Relaxed point defects in ScHf3N2 (P-3m1)

Each is one defect in a periodic cell, named by the atoms that it adds and removes. Nearby atoms may have rearranged, and its site needn't be the most stable one. Unless it was free, the lattice is the bulk crystal's, which may come from another functional.

One interstitial N atom (Hf36N25Sc12, net moment 3.5 μB), relaxed in r2SCAN with the lattice free:
73
Lattice="0.0023 -0.0013 10.39 9.6595 5.5773 0.0014 0.0003 11.154 -0.0014" pbc="T T T"
N 6.426 5.565 0.001
N 1.603 8.363 0
N 6.434 11.144 -0.001
Hf 1.6 6.517 1.227
Hf 8.024 6.49 1.229
Hf 4.82 12.076 1.239
Hf 1.614 0.986 1.264
Sc 0.015 3.696 1.264
Hf 3.161 3.666 1.264
Hf 4.812 6.501 1.252
Sc 3.216 9.29 1.276
Hf 6.435 9.277 1.25
Hf 8.051 12.077 1.25
Sc 6.431 14.857 1.276
Hf 9.645 14.87 1.252
N 1.606 2.777 2.593
Hf 0.052 1.888 3.922
Sc 3.198 1.858 3.923
Hf 1.599 4.568 3.922
Hf 3.228 7.415 3.934
Sc 6.442 7.428 3.91
Hf 4.821 10.209 3.936
Hf 8.053 10.209 3.947
Hf 6.438 13.008 3.936
Sc 9.656 12.995 3.91
Hf 8.06 15.785 3.934
Hf 4.848 4.641 3.959
Hf 1.613 10.192 3.957
N 0.004 5.557 5.197
N 3.219 5.559 5.194
N 6.446 5.567 5.186
N 1.611 8.345 5.185
N 4.83 8.354 5.191
N 8.057 8.353 5.199
N 0.004 11.143 5.193
N 3.217 11.137 5.194
N 6.439 11.142 5.187
N 4.832 13.934 5.194
N 8.049 13.928 5.191
N 1.607 2.777 5.303
Hf 3.231 3.702 6.446
Hf 1.602 6.49 6.418
Hf 4.839 6.501 6.441
Hf 8.048 6.501 6.42
Hf 6.442 9.275 6.437
Hf 1.618 12.061 6.445
Hf 4.825 12.073 6.429
Hf 8.057 12.071 6.437
Hf 9.658 14.847 6.441
Sc 3.223 9.278 6.464
Sc 9.651 9.287 6.473
Sc 6.445 14.858 6.464
Hf 1.598 4.645 9.13
Hf 3.217 7.437 9.135
Sc 6.43 7.426 9.113
Hf 9.644 7.428 9.132
Hf 4.818 10.213 9.139
Hf 8.05 10.211 9.147
Sc 3.224 12.997 9.104
Hf 6.433 13.009 9.139
Sc 9.652 13.007 9.113
Hf 8.036 15.783 9.135
Hf 4.827 4.629 9.158
Hf 1.613 10.216 9.156
N 1.608 2.776 10.273
N 3.212 5.563 10.382
N 4.826 8.356 10.385
N 8.043 8.35 10.382
N 9.658 11.148 10.382
N 3.212 11.15 10.378
N 4.818 13.932 10.378
N 8.045 13.931 10.385
N 9.656 16.725 10.382
